Relaxed structures: Pnma NiSi(001) on Fm-3m Cu(111)

4 cells of NiSi(001) on 12 of Cu(111), with [100] along [10-1]; the film is strained by −1.2% and −1.5% in the plane and +1.8% along its normal. The learned potential PET-MAD placed the film on the substrate, for up to three pairs of terminations. DFT then relaxed up to 6 Å on each side of the interface, with the rest of the substrate held and the rest of the film rigid, and the same atoms of each slab alone.

The interface (72 Cu, 40 Ni and 40 Si atoms), relaxed in r2SCAN+rVV10:
152
Lattice="-5.0479 0 0 0 -13.1148 0 0 0 38.4" pbc="T T F"
Cu -3.785 -12.391 6.783
Cu -1.261 -12.391 6.783
Cu -5.047 -10.205 6.783
Cu -2.523 -10.205 6.783
Cu -3.785 -8.019 6.783
Cu -1.261 -8.019 6.783
Cu -5.047 -5.834 6.783
Cu -2.523 -5.834 6.783
Cu -3.785 -3.648 6.783
Cu -1.261 -3.648 6.783
Cu -5.047 -1.462 6.783
Cu -2.523 -1.462 6.783
Cu -2.524 -11.663 8.811
Cu 0 -11.663 8.811
Cu -3.786 -9.477 8.811
Cu -1.262 -9.477 8.811
Cu -2.524 -7.291 8.811
Cu 0 -7.291 8.811
Cu -3.786 -5.106 8.811
Cu -1.262 -5.106 8.811
Cu -2.524 -2.92 8.811
Cu 0 -2.92 8.811
Cu -3.786 -0.734 8.811
Cu -1.262 -0.734 8.811
Cu -5.043 -13.113 10.843
Cu -2.519 -13.113 10.843
Cu -3.781 -10.927 10.843
Cu -1.257 -10.927 10.843
Cu -5.043 -8.741 10.843
Cu -2.519 -8.741 10.843
Cu -3.781 -6.555 10.843
Cu -1.257 -6.555 10.843
Cu -5.043 -4.369 10.843
Cu -2.519 -4.369 10.843
Cu -3.781 -2.184 10.843
Cu -1.257 -2.184 10.843
Cu -3.774 -12.383 12.908
Cu -1.263 -12.376 12.89
Cu -5.022 -10.191 12.898
Cu -2.512 -10.201 12.924
Cu -3.763 -8.025 12.897
Cu -1.237 -8.018 12.863
Cu -2.519 -5.828 12.886
Cu -0.002 -5.81 12.882
Cu -3.793 -3.628 12.88
Cu -1.275 -3.629 12.919
Cu -2.549 -1.456 12.895
Cu -0.002 -1.447 12.902
Cu -5.044 -11.632 14.915
Cu -1.232 -9.452 14.937
Cu -5.008 -7.262 14.888
Cu -2.448 -7.321 14.901
Cu -3.765 -5.072 14.892
Cu -1.327 -0.739 14.896
Cu -2.535 -11.676 15.008
Cu -3.738 -9.486 15.04
Cu -1.282 -5.095 14.975
Cu -2.573 -2.915 14.987
Cu -0.004 -2.906 14.96
Cu -3.81 -0.726 15.009
Cu -3.618 -6.538 16.798
Cu -0.201 -13.086 16.857
Cu -1.302 -10.869 16.933
Cu -1.306 -2.183 16.93
Cu -4.994 -8.616 16.962
Cu -1.211 -6.542 17.04
Cu -4.978 -4.455 16.956
Cu -2.595 -13.1 17.245
Cu -3.803 -10.958 17.177
Cu -2.497 -8.722 17.171
Cu -2.492 -4.349 17.16
Cu -3.807 -2.128 17.174
Si -0.201 -9.889 18.783
Si -4.598 -6.538 18.808
Si -0.213 -3.179 18.774
Si -4.388 -13.095 18.891
Ni -1.268 -11.761 19.295
Ni -1.275 -7.958 19.29
Ni -1.275 -5.115 19.285
Ni -1.271 -1.309 19.299
Ni -3.843 -8.42 19.878
Ni -3.843 -4.644 19.857
Ni -3.831 -11.227 19.982
Ni -3.833 -1.849 19.978
Si -2.157 -9.813 20.461
Si -2.502 -6.533 20.482
Si -2.158 -3.26 20.459
Si -2.425 -13.092 20.614
Si -0.423 -8.15 21.436
Si -0.418 -4.922 21.429
Si -0.449 -11.466 21.475
Si -0.449 -1.607 21.473
Ni -3.905 -9.803 22.139
Ni -3.905 -3.271 22.136
Ni -3.954 -13.094 22.185
Ni -3.936 -6.538 22.172
Ni -1.386 -9.797 22.739
Ni -1.385 -3.278 22.737
Ni -1.417 -13.094 22.805
Ni -1.401 -6.533 22.764
Si -2.973 -11.432 23.416
Si -2.971 -8.178 23.416
Si -2.972 -4.895 23.415
Si -2.972 -1.642 23.416
Si -4.802 -13.093 24.326
Si -4.802 -9.815 24.326
Si -4.802 -6.536 24.326
Si -4.802 -3.257 24.326
Ni -1.329 -11.455 24.959
Ni -1.329 -8.177 24.959
Ni -1.329 -4.898 24.959
Ni -1.329 -1.619 24.959
Ni -3.852 -11.456 25.629
Ni -3.852 -8.177 25.629
Ni -3.852 -4.899 25.629
Ni -3.852 -1.62 25.629
Si -2.277 -13.094 26.262
Si -2.277 -9.815 26.262
Si -2.277 -6.536 26.262
Si -2.277 -3.257 26.262
Si -0.457 -11.453 27.151
Si -0.457 -8.174 27.151
Si -0.457 -4.895 27.151
Si -0.457 -1.616 27.151
Ni -3.934 -13.091 27.793
Ni -3.934 -9.813 27.793
Ni -3.934 -6.534 27.793
Ni -3.934 -3.255 27.793
Ni -1.394 -13.092 28.434
Ni -1.394 -9.813 28.434
Ni -1.394 -6.535 28.434
Ni -1.394 -3.256 28.434
Si -2.964 -11.452 29.05
Si -2.964 -8.174 29.05
Si -2.964 -4.895 29.05
Si -2.964 -1.616 29.05
Si -4.802 -13.092 30.027
Si -4.802 -9.813 30.027
Si -4.802 -6.535 30.027
Si -4.802 -3.256 30.027
Ni -1.298 -11.453 30.547
Ni -1.298 -8.174 30.547
Ni -1.298 -4.895 30.547
Ni -1.298 -1.617 30.547
Ni -3.779 -11.454 31.21
Ni -3.779 -8.175 31.21
Ni -3.779 -4.897 31.21
Ni -3.779 -1.618 31.21
Si -2.284 -13.094 31.713
Si -2.284 -9.816 31.713
Si -2.284 -6.537 31.713
Si -2.284 -3.258 31.713

The strained slab of Pnma NiSi(001) alone (40 Ni and 40 Si atoms), relaxed in r2SCAN+rVV10:
80
Lattice="-5.0479 0 0 0 -13.1148 0 0 0 26.88" pbc="T T F"
Si -0.211 -9.812 6.879
Si -0.211 -3.255 6.879
Si -4.545 -13.091 7.122
Si -4.545 -6.534 7.121
Ni -1.234 -11.689 7.565
Ni -1.234 -7.936 7.565
Ni -1.234 -5.131 7.565
Ni -1.234 -1.379 7.565
Ni -3.85 -11.174 8.093
Ni -3.85 -8.45 8.094
Ni -3.85 -4.617 8.093
Ni -3.85 -1.893 8.094
Si -2.527 -13.091 8.667
Si -2.146 -9.813 8.675
Si -2.528 -6.534 8.666
Si -2.146 -3.255 8.675
Si -0.415 -11.446 9.676
Si -0.416 -8.18 9.676
Si -0.415 -4.888 9.676
Si -0.416 -1.623 9.676
Ni -3.899 -9.813 10.343
Ni -3.899 -3.255 10.343
Ni -3.952 -13.092 10.353
Ni -3.952 -6.535 10.353
Ni -1.411 -13.091 10.966
Ni -1.395 -9.813 10.96
Ni -1.411 -6.534 10.966
Ni -1.395 -3.256 10.96
Si -2.975 -11.449 11.616
Si -2.975 -8.178 11.616
Si -2.975 -4.891 11.616
Si -2.975 -1.62 11.616
Si -4.807 -13.091 12.524
Si -4.807 -9.813 12.524
Si -4.807 -6.534 12.524
Si -4.807 -3.255 12.524
Ni -1.334 -11.454 13.157
Ni -1.334 -8.175 13.157
Ni -1.334 -4.896 13.157
Ni -1.334 -1.617 13.157
Ni -3.857 -11.454 13.827
Ni -3.857 -8.175 13.827
Ni -3.857 -4.897 13.827
Ni -3.857 -1.618 13.827
Si -2.282 -13.092 14.46
Si -2.282 -9.813 14.46
Si -2.282 -6.534 14.46
Si -2.282 -3.255 14.46
Si -0.462 -11.45 15.348
Si -0.462 -8.172 15.348
Si -0.462 -4.893 15.348
Si -0.462 -1.614 15.348
Ni -3.939 -13.089 15.991
Ni -3.939 -9.811 15.991
Ni -3.939 -6.532 15.991
Ni -3.939 -3.253 15.991
Ni -1.398 -13.09 16.632
Ni -1.398 -9.811 16.632
Ni -1.398 -6.533 16.632
Ni -1.398 -3.254 16.632
Si -2.969 -11.45 17.248
Si -2.969 -8.172 17.248
Si -2.969 -4.893 17.248
Si -2.969 -1.614 17.248
Si -4.806 -13.09 18.225
Si -4.806 -9.811 18.225
Si -4.806 -6.533 18.225
Si -4.806 -3.254 18.225
Ni -1.302 -11.451 18.745
Ni -1.302 -8.172 18.745
Ni -1.302 -4.893 18.745
Ni -1.302 -1.615 18.745
Ni -3.784 -11.452 19.408
Ni -3.784 -8.173 19.408
Ni -3.784 -4.895 19.408
Ni -3.784 -1.616 19.408
Si -2.289 -13.092 19.911
Si -2.289 -9.813 19.911
Si -2.289 -6.535 19.911
Si -2.289 -3.256 19.911
